Relaxed structures: Fd-3m Si(110) on Pnma YScO3(100)

2 cells of Si(110) on 1 of YScO3(100), with [001] along [001]; the film is strained by +2.7% and −0.3% in the plane and −0.3% along its normal. The learned potential PET-MAD placed the film on the substrate, for up to three pairs of terminations. DFT then relaxed up to 6 Å on each side of the interface, with the rest of the substrate held and the rest of the film rigid, and the same atoms of each slab alone.

The interface (H4O42Sc14Si48Y14), relaxed in r2SCAN+rVV10:
122
Lattice="5.4169 0 0 0 7.8883 0 0 0 56" pbc="T T F"
O 3.432 0.138 6.758
O 3.432 3.809 6.757
O 0.574 1.974 7.205
Y 2.796 5.918 7.431
Sc 5.248 0.116 7.614
Sc 5.247 3.831 7.613
Y 2.654 1.975 7.768
O 4.911 5.918 7.768
O 1.573 4.487 8.713
O 1.574 7.346 8.713
O 4.4 0.506 9.362
O 4.399 3.435 9.36
O 1.989 1.973 10.035
Y 0.148 5.917 10.029
Sc 2.673 0.02 10.398
Sc 2.672 3.925 10.398
O 3.386 5.917 10.645
Y 5.303 1.973 10.789
O 1.044 4.484 11.543
O 1.046 7.349 11.544
O 3.734 0.532 12.155
O 3.734 3.413 12.155
O 0.702 1.972 12.93
Y 2.606 5.916 12.892
Sc 0 0 13.256
Sc 0 3.944 13.256
Y 2.811 1.972 13.62
O 4.715 5.916 13.582
O 1.683 4.476 14.358
O 1.683 7.357 14.358
O 4.392 0.532 15.012
O 4.392 3.413 15.012
Y 0.102 5.916 15.75
O 2.006 1.972 15.788
Sc 2.708 0 16.114
Sc 2.708 3.944 16.114
O 3.41 5.916 16.44
Y 5.314 1.972 16.477
O 1.025 4.476 17.215
O 1.025 7.357 17.215
O 3.734 0.532 17.869
O 3.734 3.413 17.869
O 0.702 1.972 18.645
Y 2.606 5.916 18.607
Sc 0 0 18.971
Sc 0 3.944 18.971
Y 2.811 1.972 19.335
O 4.715 5.916 19.297
O 1.683 4.476 20.073
O 1.683 7.357 20.073
O 4.374 0.502 20.714
O 4.375 3.442 20.714
O 2.023 1.972 21.492
Y 0.098 5.915 21.453
Sc 2.699 3.946 21.84
Sc 2.699 7.885 21.84
Y 5.292 1.972 22.125
O 3.427 5.916 22.223
O 1.032 4.517 22.961
O 1.032 7.313 22.961
O 3.771 0.527 23.558
O 3.771 3.416 23.559
O 0.736 1.971 24.151
Y 2.581 5.915 24.338
Sc 0.009 0.072 24.668
Sc 0.009 3.87 24.669
Y 2.749 1.971 24.997
O 4.67 5.915 25.296
O 1.931 4.139 25.652
O 1.931 7.69 25.652
Si 5.105 1.97 26.918
Si 5.196 5.913 27.029
Si 1.128 3.974 27.195
Si 1.128 7.853 27.195
Si 3.844 5.912 28.938
Si 2.593 0.028 28.998
Si 3.964 1.968 28.965
Si 2.593 3.908 28.997
Si 5.278 5.912 30.836
Si 5.307 1.968 30.891
Si 1.203 3.941 30.892
Si 1.203 7.883 30.892
Si 3.93 1.967 32.792
Si 2.597 3.939 32.793
Si 3.93 5.911 32.792
Si 2.597 7.883 32.793
Si 5.306 1.967 34.708
Si 1.222 3.939 34.707
Si 5.306 5.911 34.708
Si 1.222 7.883 34.707
Si 3.93 1.967 36.622
Si 2.597 3.939 36.622
Si 3.93 5.911 36.622
Si 2.597 7.883 36.622
Si 5.306 1.967 38.537
Si 1.222 3.939 38.536
Si 5.306 5.911 38.537
Si 1.222 7.883 38.536
Si 3.93 1.967 40.451
Si 2.597 3.939 40.451
Si 3.93 5.911 40.451
Si 2.597 7.883 40.451
Si 5.306 1.967 42.366
Si 1.222 3.939 42.366
Si 5.306 5.911 42.366
Si 1.222 7.883 42.366
Si 2.599 0 44.272
Si 3.927 1.972 44.272
Si 2.599 3.945 44.272
Si 3.927 5.916 44.272
Si 1.217 0.003 46.177
Si 5.31 1.975 46.177
Si 1.217 3.948 46.177
Si 5.31 5.919 46.177
Si 2.61 0.007 48.067
Si 3.915 1.981 48.067
Si 2.61 3.951 48.067
Si 3.915 5.925 48.067
H 1.753 0.007 49.293
H 4.774 1.982 49.291
H 1.753 3.952 49.293
H 4.774 5.926 49.291

The strained slab of Fd-3m Si(110) alone (H4Si48), relaxed in r2SCAN+rVV10:
52
Lattice="5.4169 0 0 0 7.8883 0 0 0 35.84" pbc="T T F"
Si 5.018 1.952 6.773
Si 5 5.897 6.764
Si 0.686 3.93 7.45
Si 0.688 7.863 7.449
Si 3.807 1.953 8.813
Si 3.796 5.897 8.81
Si 2.497 3.921 8.863
Si 2.498 7.874 8.864
Si 5.138 1.953 10.757
Si 1.057 3.923 10.768
Si 5.139 5.898 10.751
Si 1.057 7.872 10.768
Si 3.776 1.954 12.682
Si 2.443 3.926 12.683
Si 3.776 5.898 12.682
Si 2.443 7.87 12.683
Si 5.152 1.954 14.597
Si 1.068 3.926 14.597
Si 5.152 5.898 14.597
Si 1.068 7.87 14.597
Si 3.776 1.954 16.512
Si 2.443 3.926 16.512
Si 3.776 5.898 16.512
Si 2.443 7.87 16.512
Si 5.152 1.954 18.427
Si 1.068 3.926 18.426
Si 5.152 5.898 18.427
Si 1.068 7.87 18.426
Si 3.776 1.954 20.341
Si 2.443 3.926 20.341
Si 3.776 5.898 20.341
Si 2.443 7.87 20.341
Si 5.152 1.954 22.256
Si 1.068 3.926 22.256
Si 5.152 5.898 22.256
Si 1.068 7.87 22.256
Si 3.773 1.959 24.162
Si 2.445 3.931 24.162
Si 3.773 5.903 24.162
Si 2.445 7.875 24.162
Si 5.156 1.962 26.067
Si 1.063 3.934 26.067
Si 5.156 5.906 26.067
Si 1.063 7.879 26.067
Si 3.761 1.968 27.957
Si 2.456 3.938 27.957
Si 3.761 5.912 27.957
Si 2.456 7.882 27.957
H 4.62 1.969 29.18
H 1.599 3.938 29.183
H 4.62 5.913 29.18
H 1.599 7.883 29.183
